Relaxed structures: P-62m Pd2Si(10-10) on Cmce BaB2Se6(001)

6 cells of Pd2Si(10-10) on 3 of BaB2Se6(001), with [0001] along [1-10]; the film is strained by −0.2% and −3.6% in the plane and +2.8% along its normal. The learned potential PET-MAD placed the film on the substrate, for up to three pairs of terminations. DFT then relaxed up to 6 Å on each side of the interface, with the rest of the substrate held and the rest of the film rigid, and the same atoms of each slab alone.

The interface (24 B, 12 Ba, 108 Pd, 72 Se and 54 Si atoms), relaxed in r2SCAN+rVV10:
270
Lattice="6.8294 0 0 0.6461 19.0756 0 0 0 50.4" pbc="T T F"
Se 4.136 3.942 7.224
Se 6.627 10.3 7.224
Se 2.29 16.659 7.224
Se 3.715 0.757 7.589
Se 0.425 3.172 7.584
Se 6.207 7.116 7.589
Se 2.917 9.531 7.584
Se 1.869 13.474 7.589
Se 5.408 15.889 7.584
B 3.567 2.515 8.593
B 5.671 3.95 8.591
B 6.059 8.874 8.593
B 1.333 10.308 8.591
B 1.722 15.233 8.593
B 3.825 16.667 8.591
Ba 6.807 0.021 8.958
Ba 2.469 6.38 8.958
Ba 4.961 12.739 8.958
Se 1.799 2.913 9.513
Se 5.94 5.74 9.516
Se 4.29 9.272 9.513
Se 1.602 12.099 9.516
Se 6.782 15.63 9.513
Se 4.094 18.457 9.516
Se 4.979 2.708 10.12
Se 0.642 9.066 10.12
Se 3.134 15.425 10.12
Se 2.931 5.715 12.351
Se 5.423 12.073 12.351
Se 1.085 18.432 12.351
Se 1.148 2.506 12.815
Se 6.569 6.204 12.815
Se 3.64 8.864 12.815
Se 2.232 12.562 12.815
Se 6.132 15.223 12.815
Se 4.723 18.921 12.815
B 1.059 0.723 13.789
Ba 4.661 3.179 13.789
B 1.433 5.636 13.789
B 3.551 7.081 13.789
Ba 0.323 9.538 13.789
B 3.925 11.995 13.789
B 6.043 13.44 13.789
Ba 2.815 15.896 13.789
B 6.416 18.353 13.789
Se 2.752 0.155 14.763
Se 1.344 3.853 14.763
Se 5.244 6.513 14.763
Se 3.836 10.211 14.763
Se 0.906 12.872 14.763
Se 6.327 16.57 14.763
Se 6.39 0.644 15.227
Se 2.053 7.002 15.227
Se 4.544 13.361 15.227
Se 4.221 3.823 17.5
Se 6.713 10.182 17.5
Se 2.376 16.54 17.5
Se 3.512 0.673 17.964
Se 0.583 3.334 17.964
Se 6.004 7.032 17.964
Se 3.075 9.693 17.964
Se 1.667 13.39 17.964
Se 5.567 16.051 17.964
Ba 0 0 18.938
B 3.602 2.457 18.938
B 5.72 3.902 18.938
Ba 2.492 6.359 18.938
B 6.093 8.815 18.938
B 1.382 10.26 18.938
Ba 4.984 12.717 18.938
B 1.756 15.174 18.938
B 3.874 16.619 18.938
Se 1.909 3.025 19.912
Se 5.809 5.685 19.912
Se 4.4 9.383 19.912
Se 1.471 12.044 19.912
Se 6.892 15.742 19.912
Se 3.963 18.402 19.912
Se 5.1 2.535 20.377
Se 0.762 8.894 20.377
Se 3.254 15.252 20.377
Se 5.294 12.058 22.663
Se 1.217 18.316 22.759
Se 2.731 5.609 22.904
Se 1.558 2.362 23.025
Se 3.71 8.809 22.983
Se 6.205 15.146 23.076
Se 2.057 12.355 23.167
Se 4.862 18.615 23.227
Se 6.338 6.037 23.294
Ba 2.925 15.765 23.726
Ba 7.005 9.517 23.76
Ba 4.671 3.02 23.865
B 1.295 0.701 24.032
B 3.385 7.159 24.086
B 3.805 11.912 24.088
B 5.971 13.424 24.06
B 6.578 18.209 24.194
B 1.215 5.618 24.31
Se 3.84 10.149 25.129
Se 2.964 0.217 25.242
Se 0.81 12.926 25.205
Se 4.954 6.538 25.312
Se 6.845 16.454 25.275
Se 6.511 0.671 25.449
Se 1.796 7.281 25.386
Se 4.368 13.428 25.427
Se 0.865 3.945 25.46
Pd 0.62 11.613 27.373
Pd 4.045 18.014 27.432
Pd 0.898 18.103 27.441
Si 2.057 3.854 27.54
Pd 3.947 5.319 27.478
Pd 3.958 11.749 27.494
Si 5.864 16.484 27.521
Pd 0.198 5.378 27.614
Pd 5.493 7.698 27.605
Si 5.643 10.101 27.564
Pd 1.951 1.31 27.671
Si 2.292 10.006 27.716
Si 2.406 16.328 27.728
Si 5.457 3.595 27.827
Pd 5.83 13.92 27.768
Pd 5.342 1.218 27.914
Pd 2.239 7.568 27.897
Pd 2.292 13.935 27.941
Pd 3.594 2.951 29.149
Pd 0.446 9.31 29.113
Pd 4.214 15.697 29.112
Pd 0.441 2.973 29.18
Pd 4.007 9.358 29.184
Pd 0.601 15.703 29.156
Si 3.486 0.541 29.409
Si 0.293 0.584 29.456
Si 0.298 6.941 29.455
Si 3.99 6.946 29.459
Si 0.58 13.289 29.465
Si 4.052 13.313 29.478
Pd 2.127 5.246 29.747
Pd 5.905 17.943 29.697
Pd 2.26 11.465 29.789
Pd 5.739 11.528 29.772
Pd 2.476 17.759 29.844
Pd 5.469 4.982 29.937
Pd 5.408 2.086 31.108
Pd 5.613 8.308 31.136
Pd 2.183 8.387 31.099
Pd 5.791 14.66 31.142
Pd 2.406 14.771 31.103
Pd 1.976 1.895 31.152
Si 0.388 3.85 31.446
Si 3.637 3.845 31.422
Si 0.498 10.201 31.406
Si 3.928 10.203 31.442
Si 0.647 16.561 31.424
Si 4.191 16.556 31.414
Pd 0.435 6.197 31.782
Pd 3.812 6.209 31.796
Pd 4.014 12.548 31.777
Pd 0.647 12.557 31.788
Pd 0.797 18.905 31.772
Pd 4.293 18.899 31.763
Si 1.934 0.666 33.333
Si 5.349 0.666 33.333
Pd 0.273 2.357 33.333
Pd 3.687 2.357 33.333
Pd 2.049 4.545 33.331
Pd 5.464 4.545 33.331
Si 2.149 7.025 33.333
Si 5.564 7.025 33.333
Pd 0.488 8.715 33.333
Pd 3.903 8.715 33.333
Pd 2.264 10.903 33.331
Pd 5.679 10.903 33.331
Si 2.365 13.383 33.333
Si 5.779 13.383 33.333
Pd 0.703 15.074 33.333
Pd 4.118 15.074 33.333
Pd 2.48 17.262 33.331
Pd 5.894 17.262 33.331
Pd 0.412 6.208 34.873
Pd 3.826 6.208 34.873
Pd 0.627 12.566 34.873
Pd 4.042 12.566 34.873
Pd 0.842 18.925 34.873
Pd 4.257 18.925 34.873
Si 0.303 3.856 35.25
Si 3.717 3.856 35.25
Si 0.518 10.214 35.25
Si 3.933 10.214 35.25
Si 0.733 16.573 35.25
Si 4.148 16.573 35.25
Pd 1.972 1.988 35.579
Pd 5.387 1.988 35.579
Pd 2.187 8.347 35.579
Pd 5.602 8.347 35.579
Pd 2.403 14.705 35.579
Pd 5.817 14.705 35.579
Pd 2.08 5.17 36.842
Pd 5.495 5.17 36.842
Pd 2.295 11.529 36.842
Pd 5.71 11.529 36.842
Pd 2.511 17.887 36.842
Pd 5.925 17.887 36.842
Si 0.196 0.677 37.17
Si 3.611 0.677 37.17
Si 0.412 7.035 37.17
Si 3.826 7.035 37.17
Si 0.627 13.394 37.17
Si 4.042 13.394 37.17
Pd 0.305 3.032 37.546
Pd 3.72 3.032 37.546
Pd 0.521 9.391 37.546
Pd 3.936 9.391 37.546
Pd 0.736 15.75 37.546
Pd 4.151 15.75 37.546
Pd 1.942 1.352 39.039
Pd 5.357 1.352 39.039
Pd 2.158 7.71 39.039
Pd 5.572 7.71 39.039
Pd 2.373 14.069 39.039
Pd 5.788 14.069 39.039
Si 2.039 3.853 39.052
Si 5.454 3.853 39.052
Pd 0.377 5.543 39.099
Pd 3.792 5.543 39.099
Si 2.255 10.212 39.052
Si 5.669 10.212 39.052
Pd 0.593 11.902 39.099
Pd 4.008 11.902 39.099
Si 2.47 16.57 39.052
Si 5.885 16.57 39.052
Pd 0.808 18.26 39.099
Pd 4.223 18.26 39.099
Pd 0.302 2.992 40.549
Pd 3.717 2.992 40.549
Pd 0.518 9.351 40.549
Pd 3.932 9.351 40.549
Pd 0.733 15.709 40.549
Pd 4.148 15.709 40.549
Si 0.154 0.666 41.025
Si 3.569 0.666 41.025
Si 0.369 7.024 41.025
Si 3.784 7.024 41.025
Si 0.585 13.383 41.025
Si 3.999 13.383 41.025
Pd 2.059 5.107 41.318
Pd 5.474 5.107 41.318
Pd 2.275 11.465 41.318
Pd 5.689 11.465 41.318
Pd 2.49 17.824 41.318
Pd 5.904 17.824 41.318
Pd 2.001 2.194 42.603
Pd 5.416 2.194 42.603
Pd 2.216 8.553 42.603
Pd 5.631 8.553 42.603
Pd 2.432 14.911 42.603
Pd 5.847 14.911 42.603
Si 0.31 3.938 42.807
Si 3.724 3.938 42.807
Si 0.525 10.297 42.807
Si 3.94 10.297 42.807
Si 0.74 16.655 42.807
Si 4.155 16.655 42.807
Pd 0.396 6.285 43.216
Pd 3.811 6.285 43.216
Pd 0.611 12.644 43.216
Pd 4.026 12.644 43.216
Pd 0.827 19.003 43.216
Pd 4.241 19.003 43.216

The strained slab of P-62m Pd2Si(10-10) alone (108 Pd and 54 Si atoms), relaxed in r2SCAN+rVV10:
162
Lattice="6.8294 0 0 0.6461 19.0756 0 0 0 28.8" pbc="T T F"
Pd 0.334 5.281 6.549
Pd 3.785 5.284 6.547
Pd 0.57 11.64 6.545
Pd 3.979 11.641 6.546
Pd 0.795 18.001 6.547
Pd 4.184 17.998 6.547
Si 2.026 3.65 6.628
Si 2.237 9.985 6.645
Si 5.654 9.997 6.633
Si 2.452 16.34 6.641
Si 5.87 16.358 6.636
Si 5.435 3.616 6.65
Pd 1.933 1.191 6.896
Pd 5.348 1.175 6.946
Pd 2.149 7.536 6.939
Pd 5.563 7.549 6.905
Pd 2.363 13.898 6.925
Pd 5.779 13.902 6.916
Pd 0.302 2.931 8.164
Pd 3.684 2.925 8.168
Pd 0.494 9.286 8.168
Pd 3.922 9.289 8.166
Pd 0.71 15.644 8.167
Pd 4.136 15.646 8.165
Si 0.218 0.512 8.483
Si 3.59 0.506 8.48
Si 0.395 6.867 8.482
Si 3.844 6.87 8.485
Si 0.624 13.226 8.482
Si 4.045 13.228 8.483
Pd 2.065 5.054 8.829
Pd 2.276 11.394 8.839
Pd 5.692 11.4 8.84
Pd 5.907 17.763 8.831
Pd 5.472 5.018 8.855
Pd 2.49 17.742 8.852
Pd 1.958 1.902 10.124
Pd 5.381 1.936 10.124
Pd 2.179 8.282 10.123
Pd 5.59 8.268 10.123
Pd 2.395 14.644 10.125
Pd 5.806 14.626 10.122
Si 0.303 3.781 10.44
Si 3.694 3.781 10.44
Si 0.506 10.14 10.441
Si 3.921 10.14 10.44
Si 0.712 16.498 10.44
Si 4.146 16.498 10.44
Pd 0.403 6.135 10.796
Pd 3.812 6.135 10.799
Pd 0.619 12.494 10.798
Pd 4.027 12.493 10.797
Pd 0.824 18.852 10.797
Pd 4.252 18.853 10.796
Si 1.924 0.607 12.343
Si 5.339 0.607 12.343
Pd 0.263 2.298 12.344
Pd 3.677 2.298 12.344
Pd 2.039 4.486 12.341
Pd 5.453 4.486 12.341
Si 2.139 6.966 12.343
Si 5.554 6.966 12.343
Pd 0.478 8.656 12.344
Pd 3.892 8.656 12.344
Pd 2.254 10.844 12.341
Pd 5.669 10.844 12.341
Si 2.355 13.324 12.343
Si 5.769 13.324 12.343
Pd 0.693 15.015 12.344
Pd 4.108 15.015 12.344
Pd 2.47 17.203 12.341
Pd 5.884 17.203 12.341
Pd 0.402 6.149 13.884
Pd 3.816 6.149 13.884
Pd 0.617 12.507 13.884
Pd 4.032 12.507 13.884
Pd 0.832 18.866 13.884
Pd 4.247 18.866 13.884
Si 0.293 3.797 14.261
Si 3.707 3.797 14.261
Si 0.508 10.155 14.261
Si 3.923 10.155 14.261
Si 0.723 16.514 14.261
Si 4.138 16.514 14.261
Pd 1.962 1.929 14.589
Pd 5.377 1.929 14.589
Pd 2.177 8.288 14.589
Pd 5.592 8.288 14.589
Pd 2.393 14.646 14.589
Pd 5.807 14.646 14.589
Pd 2.07 5.112 15.853
Pd 5.485 5.112 15.853
Pd 2.285 11.47 15.853
Pd 5.7 11.47 15.853
Pd 2.501 17.829 15.853
Pd 5.915 17.829 15.853
Si 0.186 0.618 16.18
Si 3.601 0.618 16.18
Si 0.402 6.976 16.18
Si 3.816 6.976 16.18
Si 0.617 13.335 16.18
Si 4.032 13.335 16.18
Pd 0.295 2.974 16.556
Pd 3.71 2.974 16.556
Pd 0.511 9.332 16.556
Pd 3.926 9.332 16.556
Pd 0.726 15.691 16.556
Pd 4.141 15.691 16.556
Pd 1.932 1.293 18.05
Pd 5.347 1.293 18.05
Pd 2.147 7.651 18.05
Pd 5.562 7.651 18.05
Pd 2.363 14.01 18.05
Pd 5.778 14.01 18.05
Si 2.029 3.794 18.063
Si 5.444 3.794 18.063
Pd 0.367 5.484 18.109
Pd 3.782 5.484 18.109
Si 2.245 10.153 18.063
Si 5.659 10.153 18.063
Pd 0.583 11.843 18.109
Pd 3.997 11.843 18.109
Si 2.46 16.511 18.063
Si 5.875 16.511 18.063
Pd 0.798 18.201 18.109
Pd 4.213 18.201 18.109
Pd 0.292 2.933 19.559
Pd 3.707 2.933 19.559
Pd 0.508 9.292 19.559
Pd 3.922 9.292 19.559
Pd 0.723 15.65 19.559
Pd 4.138 15.65 19.559
Si 0.144 0.607 20.036
Si 3.559 0.607 20.036
Si 0.359 6.965 20.036
Si 3.774 6.965 20.036
Si 0.575 13.324 20.036
Si 3.989 13.324 20.036
Pd 2.049 5.048 20.328
Pd 5.464 5.048 20.328
Pd 2.264 11.406 20.328
Pd 5.679 11.406 20.328
Pd 2.48 17.765 20.328
Pd 5.894 17.765 20.328
Pd 1.991 2.135 21.613
Pd 5.406 2.135 21.613
Pd 2.206 8.494 21.613
Pd 5.621 8.494 21.613
Pd 2.422 14.852 21.613
Pd 5.837 14.852 21.613
Si 0.299 3.879 21.818
Si 3.714 3.879 21.818
Si 0.515 10.238 21.818
Si 3.93 10.238 21.818
Si 0.73 16.596 21.818
Si 4.145 16.596 21.818
Pd 0.386 6.227 22.227
Pd 3.8 6.227 22.227
Pd 0.601 12.585 22.227
Pd 4.016 12.585 22.227
Pd 0.817 18.944 22.227
Pd 4.231 18.944 22.227
